Relaxed point defects in CuBTe2 (I-42d)

Each is one defect in a periodic cell, named by the atoms that it adds and removes. Nearby atoms may have rearranged, and its site needn't be the most stable one. Unless it was free, the lattice is the bulk crystal's, which may come from another functional.

One interstitial H atom (B12Cu12HTe24, charge +1), loosely relaxed in r2SCAN+rVV10:
49
Lattice="2.8257 -8.4771 -5.3519 2.8257 8.4771 -5.3519 8.4771 -2.8257 5.3519" pbc="T T T"
Cu 5.66 -2.83 -8.031
B 8.541 -0.079 -8.001
Te 4.255 -4.43 -6.689
Te 7.084 -1.255 -6.679
Te 4.265 1.212 -6.708
B 5.7 -5.628 -5.403
Cu 2.873 -2.801 -5.354
Cu 14.082 -2.838 -5.352
B 5.681 0.005 -5.377
Cu 2.862 2.814 -5.355
Cu 8.517 -2.842 -5.333
B 5.63 5.665 -5.34
Te 4.545 -7.184 -4.093
Te 12.516 -4.254 -4.001
Te 6.885 -4.24 -4.01
Te 4.465 -1.396 -4.023
Te 10.105 -1.409 -4.008
Te 6.884 1.425 -4.024
Te 4.441 4.235 -4.008
H 4.258 -6.07 -2.687
Cu 8.489 -5.66 -2.678
B 5.677 -2.811 -2.703
B 11.307 -2.836 -2.684
Cu 2.839 0.002 -2.69
Cu 8.486 0.009 -2.697
B 5.679 2.831 -2.689
Cu 2.766 -5.543 -2.637
Te 4.27 1.593 -1.355
Te 9.899 -9.686 -1.345
Te 7.079 -7.258 -1.337
Te 9.897 -4.055 -1.339
Te 4.274 -3.994 -1.298
Te 1.424 -1.58 -1.331
Te 7.085 -1.599 -1.348
Te 9.908 1.587 -1.34
Te 7.091 4.045 -1.336
B 8.483 -8.481 -0.01
Cu 5.673 -5.648 0.006
B 8.491 -2.823 -0.02
Cu 5.688 -0.001 0.003
B 8.492 2.809 -0.021
Te 9.693 -7.016 1.303
Te 7.28 -4.233 1.334
Te 4.097 -1.438 1.335
Te 9.715 -1.41 1.329
Te 7.278 1.413 1.34
B 8.48 -5.644 2.681
Cu 5.684 -2.841 2.684
B 8.502 -0.004 2.657

One interstitial H atom (B12Cu12HTe24, charge -1), loosely relaxed in r2SCAN+rVV10:
49
Lattice="2.8257 -8.4771 -5.3519 2.8257 8.4771 -5.3519 8.4771 -2.8257 5.3519" pbc="T T T"
Cu 5.623 -0.028 -10.651
Cu 5.652 -2.779 -7.973
Cu 5.645 2.736 -7.982
Te 4.198 -4.395 -6.707
Te 6.986 -1.136 -6.639
Te 4.193 1.188 -6.633
B 5.554 -5.634 -5.386
Cu 8.347 -2.819 -5.351
B 5.619 5.61 -5.351
B 5.541 -0.115 -5.298
B 11.294 -0.034 -5.341
Cu 8.418 2.786 -5.292
Te 4.451 -7.091 -4.026
Te 6.809 -4.274 -3.988
Te 12.482 -4.246 -3.973
Te 10.046 -1.447 -4.026
Te 6.782 1.375 -3.987
Te 4.384 4.242 -3.984
H 7.115 -7.294 -3.946
Te 4.342 -1.459 -3.911
B 6.38 -7.961 -3.294
B 5.613 -2.879 -2.654
B 11.269 -2.824 -2.652
Cu 8.471 0.01 -2.698
B 5.605 2.812 -2.675
Cu 8.489 -5.622 -2.614
Cu 2.757 0 -2.611
B 11.291 2.775 -2.641
Cu 8.48 5.576 -2.624
Te 7.11 -1.672 -1.388
Te 9.873 -9.733 -1.313
Te 4.203 -4.105 -1.306
Te 9.903 -4.069 -1.291
Te 1.372 -1.633 -1.289
Te 4.193 1.609 -1.328
Te 9.839 1.59 -1.305
Te 6.998 4.045 -1.298
Te 7.095 -7.232 -1.249
Cu 5.727 -0.045 -0.115
B 8.461 -2.87 0.009
Cu 11.258 -0.013 0.03
B 8.422 2.832 0.018
Cu 11.264 -5.697 0.068
Te 4.143 -1.512 1.269
Te 9.683 -7.13 1.403
Te 7.251 -4.296 1.366
Te 9.651 -1.427 1.369
Te 7.219 1.393 1.351
B 8.44 -0.013 2.693

One interstitial H atom (B12Cu12HTe24, atomic moments summing to 0.7 μB), loosely relaxed in r2SCAN+rVV10:
49
Lattice="2.8257 -8.4771 -5.3519 2.8257 8.4771 -5.3519 8.4771 -2.8257 5.3519" pbc="T T T"
Cu 5.635 -0.018 -10.667
Cu 5.642 -2.777 -7.974
Cu 5.647 2.734 -7.975
Te 4.192 -4.384 -6.703
Te 6.983 -1.176 -6.605
Te 4.192 1.196 -6.631
B 5.549 -5.622 -5.391
B 5.61 5.608 -5.361
Cu 8.377 -2.833 -5.335
B 5.546 -0.081 -5.289
B 11.284 -0.032 -5.334
Cu 8.422 2.787 -5.296
H 7.136 -7.304 -3.959
Te 4.461 -7.09 -4.028
Te 6.809 -4.273 -3.999
Te 12.489 -4.239 -3.985
Te 10.05 -1.447 -4.006
Te 6.798 1.376 -3.983
Te 4.375 4.242 -3.984
Te 4.343 -1.454 -3.924
B 6.391 -7.967 -3.311
B 5.615 -2.858 -2.656
Cu 8.461 -0.001 -2.688
B 5.614 2.822 -2.68
Cu 8.466 -5.617 -2.62
B 11.271 -2.826 -2.644
Cu 2.752 -0.006 -2.617
B 11.291 2.774 -2.645
Cu 8.479 5.569 -2.623
Te 7.096 -1.663 -1.365
Te 9.876 -9.728 -1.322
Te 7.083 -7.248 -1.258
Te 4.216 -4.105 -1.32
Te 9.891 -4.064 -1.292
Te 1.375 -1.64 -1.297
Te 4.192 1.613 -1.348
Te 9.848 1.583 -1.31
Te 7.007 4.035 -1.293
Cu 5.705 -0.029 -0.098
B 8.45 -2.862 0.023
Cu 11.255 -0.014 0.031
B 8.429 2.825 0.021
Cu 11.253 -5.691 0.068
Te 4.133 -1.539 1.276
Te 9.689 -7.137 1.398
Te 7.246 -4.3 1.367
Te 9.654 -1.43 1.369
Te 7.223 1.398 1.36
B 8.444 -0.009 2.69
